Relaxed surfaces of SrIrO3 (Pnma)

Miller indices refer to the conventional cell with roughly a = 5.7 Å, b = 7.9 Å, c = 5.6 Å. A slab's termination, or an adsorbate's site, needn't be the most stable one. Unless it was free, the lattice is the bulk crystal's, which may come from another functional.

A (100) slab with H added as an adsorbate (HIr8O24Sr8, net moment 0.2 μB), relaxed in RPBE with the first 28 atoms held:
41
Lattice="5.6473 0 0 0 8.0013 0 0 0 26.3659" pbc="T T F"
O 1.219 4.147 6.366
O 1.219 7.855 6.366
Sr 2.483 2 7.143
Ir 5.312 4.024 7.342
O 4.947 6.001 7.312
Ir 5.312 7.978 7.342
O 0.021 2 7.466
Sr 2.435 6.001 7.766
O 4.008 0.279 8.752
O 4.008 3.722 8.752
O 1.469 4.227 9.447
O 1.469 7.775 9.447
Sr 0.178 2 10.095
O 3.495 6.001 10.236
Ir 3.062 4.011 10.523
Ir 3.062 7.991 10.523
O 2.605 2 10.703
Sr 0.258 6.001 10.715
O 4.836 0.305 11.653
O 4.836 3.695 11.653
O 2.012 4.306 12.213
O 2.012 7.696 12.213
Sr 3.082 2 13.151
O 5.429 6.001 13.162
Ir 0.238 0.011 13.343
Ir 0.238 3.99 13.343
O 0.671 2 13.63
Sr 3.001 6.001 13.771
O 4.279 0.232 14.401
O 4.301 3.781 14.423
O 1.217 4.275 15.128
O 0.999 7.699 15.273
Sr 5.344 1.95 16.071
Ir 2.535 0.006 16.484
O 2.363 1.962 16.479
Ir 2.565 3.947 16.522
O 2.792 6.032 16.538
Sr 5.422 5.975 16.635
O 4.132 3.865 17.495
O 4.266 0.12 17.667
H 4.014 0.259 18.593

A (100) slab with OH added as an adsorbate (HIr8O25Sr8, net moment 4.6 μB), relaxed in RPBE with the first 28 atoms held:
42
Lattice="5.6473 0 0 0 8.0013 0 0 0 26.3659" pbc="T T F"
O 1.219 4.147 6.366
O 1.219 7.855 6.366
Sr 2.483 2 7.143
Ir 5.312 4.024 7.342
O 4.947 6.001 7.312
Ir 5.312 7.978 7.342
O 0.021 2 7.466
Sr 2.435 6.001 7.766
O 4.008 0.279 8.752
O 4.008 3.722 8.752
O 1.469 4.227 9.447
O 1.469 7.775 9.447
Sr 0.178 2 10.095
O 3.495 6.001 10.236
Ir 3.062 4.011 10.523
Ir 3.062 7.991 10.523
O 2.605 2 10.703
Sr 0.258 6.001 10.715
O 4.836 0.305 11.653
O 4.836 3.695 11.653
O 2.012 4.306 12.213
O 2.012 7.696 12.213
Sr 3.082 2 13.151
O 5.429 6.001 13.162
Ir 0.238 0.011 13.343
Ir 0.238 3.99 13.343
O 0.671 2 13.63
Sr 3.001 6.001 13.771
O 4.331 3.728 14.368
O 4.163 0.298 14.543
O 1.295 4.351 15.112
O 1.259 7.687 15.08
Sr 5.609 1.999 16.149
Ir 2.906 0.053 16.236
O 2.509 2.067 16.161
O 3.216 6.022 16.283
Ir 2.783 4.022 16.409
Sr 0.036 6.087 16.831
O 4.357 0.216 17.409
O 4.307 3.861 17.43
O 1.592 7.897 17.786
H 2.131 0.06 18.578

A (100) slab with CO added as an adsorbate (CIr8O25Sr8, net moment 1.8 μB), relaxed in RPBE with the first 28 atoms held:
42
Lattice="5.6473 0 0 0 8.0013 0 0 0 26.3659" pbc="T T F"
O 1.219 4.147 6.366
O 1.219 7.855 6.366
Sr 2.483 2 7.143
Ir 5.312 4.024 7.342
O 4.947 6.001 7.312
Ir 5.312 7.978 7.342
O 0.021 2 7.466
Sr 2.435 6.001 7.766
O 4.008 0.279 8.752
O 4.008 3.722 8.752
O 1.469 4.227 9.447
O 1.469 7.775 9.447
Sr 0.178 2 10.095
O 3.495 6.001 10.236
Ir 3.062 4.011 10.523
Ir 3.062 7.991 10.523
O 2.605 2 10.703
Sr 0.258 6.001 10.715
O 4.836 0.305 11.653
O 4.836 3.695 11.653
O 2.012 4.306 12.213
O 2.012 7.696 12.213
Sr 3.082 2 13.151
O 5.429 6.001 13.162
Ir 0.238 0.011 13.343
Ir 0.238 3.99 13.343
O 0.671 2 13.63
Sr 3.001 6.001 13.771
O 4.293 0.256 14.449
O 4.308 3.75 14.411
O 1.216 4.302 15.125
O 1.108 7.551 15.193
Sr 5.366 1.967 16.063
O 2.257 2.013 16.421
O 2.993 5.977 16.442
Ir 2.6 3.952 16.486
Ir 2.538 7.989 16.492
Sr 5.502 5.904 16.712
O 4.173 3.792 17.44
O 4.112 0.146 17.976
C 2.897 0.018 18.456
O 2.347 7.94 19.518

A (100) slab with N added as an adsorbate (Ir8NO24Sr8, net moment 1.1 μB), relaxed in RPBE with the first 28 atoms held:
41
Lattice="5.6473 0 0 0 8.0013 0 0 0 26.3659" pbc="T T F"
O 1.219 4.147 6.366
O 1.219 7.855 6.366
Sr 2.483 2 7.143
Ir 5.312 4.024 7.342
O 4.947 6.001 7.312
Ir 5.312 7.978 7.342
O 0.021 2 7.466
Sr 2.435 6.001 7.766
O 4.008 0.279 8.752
O 4.008 3.722 8.752
O 1.469 4.227 9.447
O 1.469 7.775 9.447
Sr 0.178 2 10.095
O 3.495 6.001 10.236
Ir 3.062 4.011 10.523
Ir 3.062 7.991 10.523
O 2.605 2 10.703
Sr 0.258 6.001 10.715
O 4.836 0.305 11.653
O 4.836 3.695 11.653
O 2.012 4.306 12.213
O 2.012 7.696 12.213
Sr 3.082 2 13.151
O 5.429 6.001 13.162
Ir 0.238 0.011 13.343
Ir 0.238 3.99 13.343
O 0.671 2 13.63
Sr 3.001 6.001 13.771
O 4.309 0.214 14.449
O 4.303 3.782 14.437
O 1.245 4.235 15.062
O 1.252 7.487 15.101
Sr 5.279 1.997 16.079
O 2.216 1.911 16.217
O 2.912 5.988 16.438
Ir 2.487 3.95 16.494
Sr 5.323 5.972 16.666
Ir 2.359 7.966 16.727
O 4.132 0.155 17.273
O 3.967 3.765 17.521
N 1.302 7.817 18.035

A (100) slab with N added as an adsorbate (Ir8NO24Sr8, net moment 1.3 μB), relaxed in RPBE with the first 28 atoms held:
41
Lattice="5.6473 0 0 0 8.0013 0 0 0 26.3659" pbc="T T F"
O 1.219 4.147 6.366
O 1.219 7.855 6.366
Sr 2.483 2 7.143
Ir 5.312 4.024 7.342
O 4.947 6.001 7.312
Ir 5.312 7.978 7.342
O 0.021 2 7.466
Sr 2.435 6.001 7.766
O 4.008 0.279 8.752
O 4.008 3.722 8.752
O 1.469 4.227 9.447
O 1.469 7.775 9.447
Sr 0.178 2 10.095
O 3.495 6.001 10.236
Ir 3.062 4.011 10.523
Ir 3.062 7.991 10.523
O 2.605 2 10.703
Sr 0.258 6.001 10.715
O 4.836 0.305 11.653
O 4.836 3.695 11.653
O 2.012 4.306 12.213
O 2.012 7.696 12.213
Sr 3.082 2 13.151
O 5.429 6.001 13.162
Ir 0.238 0.011 13.343
Ir 0.238 3.99 13.343
O 0.671 2 13.63
Sr 3.001 6.001 13.771
O 4.298 3.832 14.504
O 4.355 0.157 14.568
O 1.23 4.207 15.074
O 1.348 7.67 15.078
Sr 5.129 2.014 16.065
Sr 5.303 5.921 16.185
O 2.871 5.951 16.385
Ir 2.365 3.927 16.582
O 1.754 1.981 16.765
Ir 2.267 7.952 16.752
O 3.811 3.716 17.625
N 2.911 0 18.374
O 3.268 7.996 19.497

A (100) slab with C added as an adsorbate (CIr8O24Sr8, net moment 0.2 μB), relaxed in RPBE with the first 28 atoms held:
41
Lattice="5.6473 0 0 0 8.0013 0 0 0 26.3659" pbc="T T F"
O 1.219 4.147 6.366
O 1.219 7.855 6.366
Sr 2.483 2 7.143
Ir 5.312 4.024 7.342
O 4.947 6.001 7.312
Ir 5.312 7.978 7.342
O 0.021 2 7.466
Sr 2.435 6.001 7.766
O 4.008 0.279 8.752
O 4.008 3.722 8.752
O 1.469 4.227 9.447
O 1.469 7.775 9.447
Sr 0.178 2 10.095
O 3.495 6.001 10.236
Ir 3.062 4.011 10.523
Ir 3.062 7.991 10.523
O 2.605 2 10.703
Sr 0.258 6.001 10.715
O 4.836 0.305 11.653
O 4.836 3.695 11.653
O 2.012 4.306 12.213
O 2.012 7.696 12.213
Sr 3.082 2 13.151
O 5.429 6.001 13.162
Ir 0.238 0.011 13.343
Ir 0.238 3.99 13.343
O 0.671 2 13.63
Sr 3.001 6.001 13.771
O 4.305 0.211 14.403
O 4.311 3.773 14.416
O 1.269 4.205 15.035
O 1.191 7.507 15.095
O 2.449 1.975 16.111
Sr 5.296 1.965 16.118
O 2.92 5.992 16.347
Ir 2.517 3.987 16.449
Ir 2.438 0.009 16.699
Sr 5.344 6.06 16.742
O 4.257 0.144 17.318
O 3.954 3.817 17.516
C 1.47 7.944 18.095

A (100) slab with C added as an adsorbate (CIr8O24Sr8, net moment 0.4 μB), relaxed in RPBE with the first 28 atoms held:
41
Lattice="5.6473 0 0 0 8.0013 0 0 0 26.3659" pbc="T T F"
O 1.219 4.147 6.366
O 1.219 7.855 6.366
Sr 2.483 2 7.143
Ir 5.312 4.024 7.342
O 4.947 6.001 7.312
Ir 5.312 7.978 7.342
O 0.021 2 7.466
Sr 2.435 6.001 7.766
O 4.008 0.279 8.752
O 4.008 3.722 8.752
O 1.469 4.227 9.447
O 1.469 7.775 9.447
Sr 0.178 2 10.095
O 3.495 6.001 10.236
Ir 3.062 4.011 10.523
Ir 3.062 7.991 10.523
O 2.605 2 10.703
Sr 0.258 6.001 10.715
O 4.836 0.305 11.653
O 4.836 3.695 11.653
O 2.012 4.306 12.213
O 2.012 7.696 12.213
Sr 3.082 2 13.151
O 5.429 6.001 13.162
Ir 0.238 0.011 13.343
Ir 0.238 3.99 13.343
O 0.671 2 13.63
Sr 3.001 6.001 13.771
O 4.376 0.112 14.644
O 4.376 3.889 14.644
O 1.483 4.284 14.934
O 1.483 7.718 14.934
Sr 5.389 6.001 15.907
Sr 4.957 2 16.108
Ir 1.949 0.185 16.764
Ir 1.949 3.815 16.764
O 2.549 6.001 16.837
O 1.622 2 17.307
C 2.517 6.001 18.224
O 2.471 4.842 18.748
O 2.471 7.16 18.748
